Relaxed structures: Fm-3m Ag(111) on I-42d SiO2(001)

10 cells of Ag(111) on 3 of SiO2(001), with [1-21] along [100]; the film is strained by +1.5% and −2.3% in the plane and +0.4% along its normal. The learned potential PET-MAD placed the film on the substrate, for up to three pairs of terminations. DFT then relaxed up to 6 Å on each side of the interface, with the rest of the substrate held and the rest of the film rigid, and the same atoms of each slab alone.

The interface (Ag50O60Si30), relaxed in r2SCAN+rVV10:
140
Lattice="4.8856 0 0 0 14.6569 0 0 0 43.2" pbc="T T F"
O 2.179 3.161 7.297
O 2.179 8.046 7.297
O 2.179 12.932 7.297
Si 2.685 4.274 8.184
Si 2.685 9.159 8.184
Si 2.685 14.045 8.184
O 4.204 4.529 8.599
O 4.204 9.415 8.599
O 4.204 14.3 8.599
O 1.787 0.417 9.043
O 1.787 5.303 9.043
O 1.787 10.188 9.043
Si 0.332 0.199 9.723
Si 0.332 5.085 9.723
Si 0.332 9.971 9.723
O 4.628 1.563 10.338
O 4.628 6.449 10.338
O 4.628 11.334 10.338
O 0.553 3.999 10.898
O 0.553 8.884 10.898
O 0.553 13.77 10.898
Si 0.057 2.606 11.531
Si 0.057 7.492 11.531
Si 0.057 12.377 11.531
O 3.629 2.931 12.399
O 3.629 7.817 12.399
O 3.629 12.702 12.399
O 1.199 1.95 12.462
O 1.199 6.835 12.462
O 1.199 11.721 12.462
Si 2.443 2.443 13.364
Si 2.443 7.329 13.364
Si 2.443 12.214 13.364
O 2.97 1.221 14.277
O 1.916 3.664 14.277
O 2.97 6.107 14.277
O 1.916 8.55 14.277
O 2.97 10.993 14.277
O 1.916 13.435 14.277
Si 2.443 0 15.189
Si 2.443 4.886 15.189
Si 2.443 9.771 15.189
O 1.221 0.527 16.101
O 3.664 4.359 16.101
O 1.221 5.413 16.101
O 3.664 9.244 16.101
O 1.221 10.299 16.101
O 3.664 14.13 16.101
Si 0 0 17.014
Si 0 4.886 17.014
Si 0 9.771 17.014
O 4.359 1.221 17.926
O 0.527 3.664 17.926
O 4.359 6.107 17.926
O 0.527 8.55 17.926
O 4.359 10.993 17.926
O 0.527 13.435 17.926
Si 0 2.443 18.838
Si 0 7.329 18.838
Si 0 12.214 18.838
O 3.667 2.969 19.747
O 3.658 7.878 19.728
O 1.229 11.69 19.744
O 1.223 1.928 19.757
O 1.217 6.811 19.762
O 3.674 12.726 19.769
Si 2.426 2.51 20.664
Si 2.427 7.405 20.652
Si 2.411 12.285 20.67
O 1.866 13.587 21.445
O 1.912 3.808 21.465
O 1.881 8.688 21.468
O 2.957 6.249 21.645
O 2.904 1.358 21.684
O 2.863 11.146 21.72
Si 2.331 0.079 22.481
Si 2.397 4.979 22.462
Si 2.421 9.811 22.497
O 1.103 5.44 23.312
O 3.694 9.216 23.279
O 1.042 0.513 23.359
O 3.565 4.421 23.431
O 3.498 14.151 23.428
O 1.244 10.136 23.565
Si 0.075 4.589 24.236
Si 0.083 9.23 24.263
Si 0.002 14.283 24.252
O 0.716 3.221 24.741
O 0.543 7.765 24.698
O 0.61 12.867 24.675
Ag 4.299 6.273 26.179
Ag 1.784 1.935 26.346
Ag 1.765 10.76 26.405
Ag 4.2 12.184 26.447
Ag 4.243 0.55 26.493
Ag 1.838 4.928 26.5
Ag 1.913 7.823 26.493
Ag 1.847 13.726 26.473
Ag 4.175 3.437 26.624
Ag 4.219 9.411 26.613
Ag 2.545 0.533 28.779
Ag 2.537 3.428 28.843
Ag 0.129 4.948 28.833
Ag 2.589 6.387 28.788
Ag 0.109 7.824 28.815
Ag 2.541 9.3 28.84
Ag 2.578 12.238 28.788
Ag 0.119 13.701 28.834
Ag 0.119 1.971 28.862
Ag 0.144 10.803 28.876
Ag 0.875 0.518 31.186
Ag 3.317 1.983 31.186
Ag 0.875 3.449 31.186
Ag 3.317 4.915 31.186
Ag 0.875 6.38 31.186
Ag 3.317 7.846 31.186
Ag 0.875 9.312 31.186
Ag 3.317 10.778 31.186
Ag 0.875 12.243 31.186
Ag 3.317 13.709 31.186
Ag 4.086 0.518 33.536
Ag 1.643 1.984 33.536
Ag 4.086 3.45 33.536
Ag 1.643 4.915 33.536
Ag 4.086 6.381 33.536
Ag 1.643 7.847 33.536
Ag 4.086 9.312 33.536
Ag 1.643 10.778 33.536
Ag 4.086 12.244 33.536
Ag 1.643 13.709 33.536
Ag 2.421 0.518 35.909
Ag 4.864 1.984 35.909
Ag 2.421 3.449 35.909
Ag 4.864 4.915 35.909
Ag 2.421 6.381 35.909
Ag 4.864 7.846 35.909
Ag 2.421 9.312 35.909
Ag 4.864 10.778 35.909
Ag 2.421 12.244 35.909
Ag 4.864 13.709 35.909

The strained slab of Fm-3m Ag(111) alone (Ag50), relaxed in r2SCAN+rVV10:
50
Lattice="4.8856 0 0 0 14.6569 0 0 0 23.04" pbc="T T F"
Ag 4.308 0.518 6.819
Ag 1.865 1.984 6.819
Ag 4.308 3.45 6.82
Ag 1.865 4.916 6.819
Ag 4.307 6.382 6.819
Ag 1.865 7.847 6.819
Ag 4.308 9.314 6.82
Ag 1.865 10.779 6.818
Ag 4.308 12.244 6.819
Ag 1.865 13.71 6.819
Ag 2.623 0.518 9.166
Ag 0.179 1.984 9.167
Ag 2.622 3.45 9.166
Ag 0.179 4.916 9.166
Ag 2.622 6.381 9.166
Ag 0.179 7.846 9.166
Ag 2.622 9.312 9.166
Ag 0.18 10.778 9.167
Ag 2.623 12.244 9.166
Ag 0.18 13.709 9.166
Ag 0.941 0.518 11.52
Ag 3.384 1.983 11.52
Ag 0.941 3.449 11.52
Ag 3.384 4.915 11.52
Ag 0.941 6.38 11.52
Ag 3.384 7.846 11.52
Ag 0.941 9.312 11.52
Ag 3.384 10.778 11.52
Ag 0.941 12.243 11.52
Ag 3.384 13.709 11.52
Ag 4.152 0.518 13.871
Ag 1.71 1.984 13.871
Ag 4.152 3.45 13.871
Ag 1.71 4.915 13.871
Ag 4.152 6.381 13.871
Ag 1.71 7.847 13.871
Ag 4.152 9.312 13.871
Ag 1.71 10.778 13.871
Ag 4.152 12.244 13.871
Ag 1.71 13.709 13.871
Ag 2.487 0.518 16.244
Ag 0.044 1.984 16.244
Ag 2.487 3.449 16.244
Ag 0.044 4.915 16.244
Ag 2.487 6.381 16.244
Ag 0.044 7.846 16.244
Ag 2.487 9.312 16.244
Ag 0.044 10.778 16.244
Ag 2.487 12.244 16.244
Ag 0.044 13.709 16.244
